Relaxed structures from a DFT study of a free-standing (001) film of 6 cation layers cut from polar orthorhombic (Pca21) Hf0.5Zr0.5O2; polar axis c, Hf and Zr in alternate planes, at +3% biaxial strain, bare, faces named by its polarization as cut

They can include metastable forms, forms that only their symmetry keeps from distorting, and reference structures, such as a clean host or a free molecule. Many lattices were held, and may come from another functional. Learned potentials proposed many of the starting structures, and made any amorphous part.

A bulk crystal (Hf0.5Zr0.5O2), relaxed in r2SCAN+rVV10 with the lattice of the film's plane held:
{"group": "P2_1", "cell": {"a": 5.189, "b": 4.979, "c": 5.406, "beta": 90.02}, "sites": [["Hf", "2a", 0.2647, 0.7496, 0.9679], ["O", "2a", 0.0593, 0.4001, 0.8644], ["O", "2a", 0.0671, 0.8951, 0.6365], ["O", "2a", 0.4693, 0.5031, 0.2158], ["O", "2a", 0.473, 0.003, 0.2802], ["Zr", "2a", 0.263, 0.2511, 0.5299]]}

A film (6 Hf, 24 O and 6 Zr atoms), relaxed in r2SCAN+rVV10:
36
Lattice="5.1893 0 0 -0.0017 5.4063 0 0 0 28.3" pbc="T T F"
O 4.93 1.838 7.016
O 0.317 4.549 7.028
Zr 4.275 3.418 8.011
Hf 0.93 0.717 8.108
O 2.53 1.999 8.803
O 2.628 4.738 8.804
O 0.019 2.195 9.497
O 5.138 4.921 9.502
Zr 1.557 3.493 10.248
Hf 3.621 0.791 10.25
O 2.996 2.532 11.291
O 2.195 5.246 11.31
O 4.776 0.806 11.979
O 0.421 3.518 11.996
Zr 4.126 2.575 13.031
Hf 1.049 5.276 13.035
O 2.541 1.153 13.878
O 2.621 3.881 13.88
O 0.027 1.33 14.419
O 5.135 4.058 14.422
Zr 1.532 2.636 15.268
Hf 3.644 5.341 15.264
O 3.017 1.691 16.303
O 2.181 4.403 16.322
O 0.401 2.677 17.007
O 4.79 5.368 16.99
Hf 1.026 4.416 18.05
Zr 4.153 1.713 18.052
O 2.546 0.286 18.798
O 2.614 3.011 18.803
O 0.037 0.468 19.496
O 5.125 3.206 19.496
Hf 3.525 4.489 20.192
Zr 1.684 1.787 20.29
O 2.916 0.657 21.272
O 2.337 3.368 21.284
